Relaxed structures: Fm-3m TmN(100) on Pnna GeAsSe(001)

9 cells of TmN(100) on 2 of GeAsSe(001), with [01-1] along [100]; the film is strained by +0.6% and +0.5% in the plane and +0.0% along its normal. The learned potential PET-MAD placed the film on the substrate, for up to three pairs of terminations. DFT then relaxed up to 6 Å on each side of the interface, with the rest of the substrate held and the rest of the film rigid, and the same atoms of each slab alone.

The interface (32 As, 32 Ge, 90 N, 32 Se and 90 Tm atoms), relaxed in r2SCAN+rVV10:
276
Lattice="10.1823 0 0 0 10.1889 0 0 0 60.48" pbc="T T F"
Se 4.739 1.583 7.345
Se 9.83 1.583 7.345
Se 2.9 8.609 7.343
Se 7.992 8.609 7.343
As 2.148 4.232 7.621
As 7.239 4.232 7.621
As 0.402 5.965 7.62
As 5.493 5.965 7.62
Ge 3.823 0 8.828
Ge 8.914 0 8.828
Ge 1.03 2.556 9.02
Ge 6.122 2.556 9.02
Ge 1.521 7.64 9.021
Ge 6.612 7.64 9.021
Ge 3.821 5.096 9.224
Ge 8.912 5.096 9.224
As 2.145 0.879 10.42
As 7.237 0.879 10.42
As 0.406 9.315 10.425
As 5.497 9.315 10.425
Se 4.718 3.491 10.699
Se 9.809 3.491 10.699
Se 2.925 6.698 10.699
Se 8.016 6.698 10.699
Se 2.181 3.502 13.322
Se 7.272 3.502 13.322
Se 0.365 6.687 13.322
Se 5.456 6.687 13.322
As 4.691 0.873 13.557
As 9.783 0.873 13.557
As 2.945 9.316 13.557
As 8.037 9.316 13.557
Ge 1.273 5.094 14.808
Ge 6.364 5.094 14.808
Ge 3.595 2.547 14.984
Ge 8.687 2.547 14.984
Ge 4.041 7.642 14.984
Ge 9.133 7.642 14.984
Ge 1.273 0 15.159
Ge 6.364 0 15.159
As 4.691 4.222 16.41
As 9.783 4.222 16.41
As 2.945 5.967 16.41
As 8.037 5.967 16.41
Se 2.181 1.592 16.645
Se 7.272 1.592 16.645
Se 0.365 8.597 16.645
Se 5.456 8.597 16.645
Se 4.726 1.592 19.244
Se 9.818 1.592 19.244
Se 2.91 8.597 19.244
Se 8.002 8.597 19.244
As 2.146 4.222 19.479
As 7.237 4.222 19.479
As 0.4 5.967 19.479
As 5.491 5.967 19.479
Ge 3.818 0 20.73
Ge 8.909 0 20.73
Ge 1.05 2.547 20.905
Ge 6.141 2.547 20.905
Ge 1.496 7.642 20.905
Ge 6.587 7.642 20.905
Ge 3.818 5.094 21.081
Ge 8.909 5.094 21.081
As 2.146 0.873 22.332
As 7.237 0.873 22.332
As 0.4 9.316 22.332
As 5.491 9.316 22.332
Se 4.726 3.502 22.567
Se 9.818 3.502 22.567
Se 2.91 6.687 22.567
Se 8.002 6.687 22.567
Se 7.174 3.571 25.199
Se 0.487 6.651 25.212
As 9.755 0.918 25.297
Se 2.257 3.487 25.297
Se 5.401 6.732 25.301
As 8.086 9.293 25.301
As 4.713 0.867 25.444
As 2.944 9.345 25.45
Ge 8.647 2.557 26.762
Ge 1.315 5.075 26.762
Ge 6.346 5.137 26.758
Ge 9.194 7.662 26.776
Ge 3.685 2.52 26.946
Ge 6.456 10.14 26.95
Ge 1.2 0.077 26.952
Ge 3.974 7.695 26.954
As 9.739 4.183 28.269
As 8.104 6.023 28.271
As 4.72 4.243 28.403
As 2.946 5.963 28.405
Se 7.373 1.5 28.52
Se 0.293 8.718 28.532
Se 2.178 1.562 28.552
Se 5.494 8.647 28.552
Tm 2.132 3.37 31.425
Tm 5.533 3.369 31.403
Tm 8.935 3.374 31.416
Tm 2.136 6.772 31.404
Tm 5.537 6.772 31.425
Tm 8.915 6.768 31.416
Tm 2.148 10.17 31.407
Tm 5.521 10.162 31.408
Tm 8.925 10.165 31.381
N 0.431 1.669 31.469
N 3.846 1.681 31.475
N 7.224 1.682 31.482
N 0.444 5.08 31.464
N 3.834 5.07 31.471
N 7.226 5.06 31.463
N 0.444 8.456 31.482
N 3.823 8.46 31.474
N 7.238 8.471 31.47
Tm 0.437 1.668 33.748
N 2.136 3.373 33.727
N 5.531 3.375 33.745
N 8.928 3.375 33.734
N 2.138 6.767 33.746
N 5.532 6.768 33.727
N 8.922 6.767 33.735
Tm 7.232 8.473 33.748
N 2.139 10.167 33.732
N 5.53 10.163 33.734
N 8.926 10.165 33.733
Tm 3.838 1.675 33.752
Tm 7.229 1.672 33.752
Tm 0.441 5.075 33.752
Tm 3.834 5.07 33.752
Tm 7.228 5.066 33.751
Tm 0.44 8.469 33.752
Tm 3.831 8.466 33.752
N 0.44 1.674 36.131
N 3.834 1.674 36.131
N 7.229 1.674 36.131
Tm 2.137 3.372 36.131
Tm 5.532 3.372 36.131
Tm 8.926 3.372 36.131
N 0.44 5.071 36.131
N 3.834 5.071 36.131
N 7.229 5.071 36.131
Tm 2.137 6.769 36.131
Tm 5.532 6.769 36.131
Tm 8.926 6.769 36.131
N 0.44 8.467 36.131
N 3.834 8.467 36.131
N 7.229 8.467 36.131
Tm 2.137 10.165 36.131
Tm 5.532 10.165 36.131
Tm 8.926 10.165 36.131
Tm 0.44 1.674 38.519
Tm 3.834 1.674 38.519
Tm 7.229 1.674 38.519
N 2.137 3.372 38.519
N 5.532 3.372 38.519
N 8.926 3.372 38.519
Tm 0.44 5.071 38.519
Tm 3.834 5.071 38.519
Tm 7.229 5.071 38.519
N 2.137 6.769 38.519
N 5.532 6.769 38.519
N 8.926 6.769 38.519
Tm 0.44 8.467 38.519
Tm 3.834 8.467 38.519
Tm 7.229 8.467 38.519
N 2.137 10.165 38.519
N 5.532 10.165 38.519
N 8.926 10.165 38.519
N 0.44 1.674 40.908
N 3.834 1.674 40.908
N 7.229 1.674 40.908
Tm 2.137 3.372 40.908
Tm 5.532 3.372 40.908
Tm 8.926 3.372 40.908
N 0.44 5.071 40.908
N 3.834 5.071 40.908
N 7.229 5.071 40.908
Tm 2.137 6.769 40.908
Tm 5.532 6.769 40.908
Tm 8.926 6.769 40.908
N 0.44 8.467 40.908
N 3.834 8.467 40.908
N 7.229 8.467 40.908
Tm 2.137 10.165 40.908
Tm 5.532 10.165 40.908
Tm 8.926 10.165 40.908
Tm 0.44 1.674 43.297
Tm 3.834 1.674 43.297
Tm 7.229 1.674 43.297
N 2.137 3.372 43.297
N 5.532 3.372 43.297
N 8.926 3.372 43.297
Tm 0.44 5.071 43.297
Tm 3.834 5.071 43.297
Tm 7.229 5.071 43.297
N 2.137 6.769 43.297
N 5.532 6.769 43.297
N 8.926 6.769 43.297
Tm 0.44 8.467 43.297
Tm 3.834 8.467 43.297
Tm 7.229 8.467 43.297
N 2.137 10.165 43.297
N 5.532 10.165 43.297
N 8.926 10.165 43.297
N 0.44 1.674 45.685
N 3.834 1.674 45.685
N 7.229 1.674 45.685
Tm 2.137 3.372 45.685
Tm 5.532 3.372 45.685
Tm 8.926 3.372 45.685
N 0.44 5.071 45.685
N 3.834 5.071 45.685
N 7.229 5.071 45.685
Tm 2.137 6.769 45.685
Tm 5.532 6.769 45.685
Tm 8.926 6.769 45.685
N 0.44 8.467 45.685
N 3.834 8.467 45.685
N 7.229 8.467 45.685
Tm 2.137 10.165 45.685
Tm 5.532 10.165 45.685
Tm 8.926 10.165 45.685
Tm 0.44 1.674 48.074
Tm 3.834 1.674 48.074
Tm 7.229 1.674 48.074
N 2.137 3.372 48.074
N 5.532 3.372 48.074
N 8.926 3.372 48.074
Tm 0.44 5.071 48.074
Tm 3.834 5.071 48.074
Tm 7.229 5.071 48.074
N 2.137 6.769 48.074
N 5.532 6.769 48.074
N 8.926 6.769 48.074
Tm 0.44 8.467 48.074
Tm 3.834 8.467 48.074
Tm 7.229 8.467 48.074
N 2.137 10.165 48.074
N 5.532 10.165 48.074
N 8.926 10.165 48.074
N 0.437 1.675 50.579
N 3.831 1.675 50.579
N 7.225 1.675 50.579
Tm 2.139 3.372 50.559
Tm 5.533 3.372 50.559
Tm 8.927 3.372 50.559
N 0.437 5.071 50.579
N 3.831 5.071 50.579
N 7.225 5.071 50.579
Tm 2.139 6.768 50.559
Tm 5.533 6.768 50.559
Tm 8.927 6.768 50.559
N 0.437 8.467 50.579
N 3.831 8.467 50.579
N 7.225 8.467 50.579
Tm 2.139 10.164 50.559
Tm 5.533 10.164 50.559
Tm 8.927 10.164 50.559
N 2.134 3.37 52.923
N 5.528 3.37 52.923
N 8.922 3.37 52.923
N 2.134 6.766 52.923
N 5.528 6.766 52.923
N 8.922 6.766 52.923
N 2.134 10.163 52.923
N 5.528 10.163 52.923
N 8.922 10.163 52.923
Tm 0.44 1.672 52.972
Tm 3.834 1.672 52.972
Tm 7.229 1.672 52.972
Tm 0.44 5.069 52.972
Tm 3.834 5.069 52.972
Tm 7.229 5.069 52.972
Tm 0.44 8.465 52.972
Tm 3.834 8.465 52.972
Tm 7.229 8.465 52.972

The strained slab of Fm-3m TmN(100) alone (90 N and 90 Tm atoms), relaxed in r2SCAN+rVV10:
180
Lattice="10.1823 0 0 0 10.1889 0 0 0 35.84" pbc="T T F"
Tm 2.14 3.372 7.243
Tm 5.534 3.372 7.243
Tm 8.928 3.372 7.243
Tm 2.14 6.768 7.243
Tm 5.534 6.768 7.243
Tm 8.928 6.768 7.243
Tm 2.14 10.165 7.243
Tm 5.534 10.165 7.243
Tm 8.928 10.165 7.243
N 0.442 1.674 7.275
N 3.836 1.674 7.275
N 7.23 1.674 7.275
N 0.442 5.07 7.275
N 3.836 5.07 7.275
N 7.23 5.07 7.275
N 0.442 8.467 7.275
N 3.836 8.467 7.275
N 7.23 8.467 7.275
N 2.139 3.372 9.546
N 5.533 3.372 9.546
N 8.927 3.372 9.546
N 2.139 6.769 9.546
N 5.533 6.769 9.546
N 8.927 6.769 9.546
N 2.139 10.165 9.546
N 5.533 10.165 9.546
N 8.927 10.165 9.546
Tm 0.443 1.674 9.563
Tm 3.837 1.674 9.563
Tm 7.231 1.674 9.563
Tm 0.443 5.07 9.563
Tm 3.837 5.07 9.563
Tm 7.231 5.07 9.563
Tm 0.443 8.466 9.563
Tm 3.837 8.466 9.563
Tm 7.231 8.466 9.563
N 0.443 1.674 11.947
N 3.837 1.674 11.947
N 7.231 1.674 11.947
Tm 2.139 3.372 11.947
Tm 5.534 3.372 11.947
Tm 8.928 3.372 11.947
N 0.443 5.07 11.947
N 3.837 5.07 11.947
N 7.231 5.07 11.947
Tm 2.139 6.769 11.947
Tm 5.534 6.769 11.947
Tm 8.928 6.769 11.947
N 0.443 8.467 11.947
N 3.837 8.467 11.947
N 7.231 8.467 11.947
Tm 2.139 10.165 11.947
Tm 5.534 10.165 11.947
Tm 8.928 10.165 11.947
Tm 0.443 1.674 14.336
Tm 3.837 1.674 14.336
Tm 7.231 1.674 14.336
N 2.139 3.372 14.336
N 5.534 3.372 14.336
N 8.928 3.372 14.336
Tm 0.443 5.07 14.336
Tm 3.837 5.07 14.336
Tm 7.231 5.07 14.336
N 2.139 6.769 14.336
N 5.534 6.769 14.336
N 8.928 6.769 14.336
Tm 0.443 8.467 14.336
Tm 3.837 8.467 14.336
Tm 7.231 8.467 14.336
N 2.139 10.165 14.336
N 5.534 10.165 14.336
N 8.928 10.165 14.336
N 0.443 1.674 16.724
N 3.837 1.674 16.724
N 7.231 1.674 16.724
Tm 2.139 3.372 16.724
Tm 5.534 3.372 16.724
Tm 8.928 3.372 16.724
N 0.443 5.07 16.724
N 3.837 5.07 16.724
N 7.231 5.07 16.724
Tm 2.139 6.769 16.724
Tm 5.534 6.769 16.724
Tm 8.928 6.769 16.724
N 0.443 8.467 16.724
N 3.837 8.467 16.724
N 7.231 8.467 16.724
Tm 2.139 10.165 16.724
Tm 5.534 10.165 16.724
Tm 8.928 10.165 16.724
Tm 0.443 1.674 19.113
Tm 3.837 1.674 19.113
Tm 7.231 1.674 19.113
N 2.139 3.372 19.113
N 5.534 3.372 19.113
N 8.928 3.372 19.113
Tm 0.443 5.07 19.113
Tm 3.837 5.07 19.113
Tm 7.231 5.07 19.113
N 2.139 6.769 19.113
N 5.534 6.769 19.113
N 8.928 6.769 19.113
Tm 0.443 8.467 19.113
Tm 3.837 8.467 19.113
Tm 7.231 8.467 19.113
N 2.139 10.165 19.113
N 5.534 10.165 19.113
N 8.928 10.165 19.113
N 0.443 1.674 21.502
N 3.837 1.674 21.502
N 7.231 1.674 21.502
Tm 2.139 3.372 21.502
Tm 5.534 3.372 21.502
Tm 8.928 3.372 21.502
N 0.443 5.07 21.502
N 3.837 5.07 21.502
N 7.231 5.07 21.502
Tm 2.139 6.769 21.502
Tm 5.534 6.769 21.502
Tm 8.928 6.769 21.502
N 0.443 8.467 21.502
N 3.837 8.467 21.502
N 7.231 8.467 21.502
Tm 2.139 10.165 21.502
Tm 5.534 10.165 21.502
Tm 8.928 10.165 21.502
Tm 0.443 1.674 23.89
Tm 3.837 1.674 23.89
Tm 7.231 1.674 23.89
N 2.139 3.372 23.89
N 5.534 3.372 23.89
N 8.928 3.372 23.89
Tm 0.443 5.07 23.89
Tm 3.837 5.07 23.89
Tm 7.231 5.07 23.89
N 2.139 6.769 23.89
N 5.534 6.769 23.89
N 8.928 6.769 23.89
Tm 0.443 8.467 23.89
Tm 3.837 8.467 23.89
Tm 7.231 8.467 23.89
N 2.139 10.165 23.89
N 5.534 10.165 23.89
N 8.928 10.165 23.89
N 0.439 1.675 26.395
N 3.833 1.675 26.395
N 7.227 1.675 26.395
Tm 2.141 3.372 26.376
Tm 5.535 3.372 26.376
Tm 8.929 3.372 26.376
N 0.439 5.071 26.395
N 3.833 5.071 26.395
N 7.227 5.071 26.395
Tm 2.141 6.768 26.376
Tm 5.535 6.768 26.376
Tm 8.929 6.768 26.376
N 0.439 8.467 26.395
N 3.833 8.467 26.395
N 7.227 8.467 26.395
Tm 2.141 10.164 26.376
Tm 5.535 10.164 26.376
Tm 8.929 10.164 26.376
N 2.136 3.37 28.74
N 5.53 3.37 28.74
N 8.924 3.37 28.74
N 2.136 6.766 28.74
N 5.53 6.766 28.74
N 8.924 6.766 28.74
N 2.136 10.162 28.74
N 5.53 10.162 28.74
N 8.924 10.162 28.74
Tm 0.442 1.672 28.788
Tm 3.837 1.672 28.788
Tm 7.231 1.672 28.788
Tm 0.442 5.069 28.788
Tm 3.837 5.069 28.788
Tm 7.231 5.069 28.788
Tm 0.442 8.465 28.788
Tm 3.837 8.465 28.788
Tm 7.231 8.465 28.788
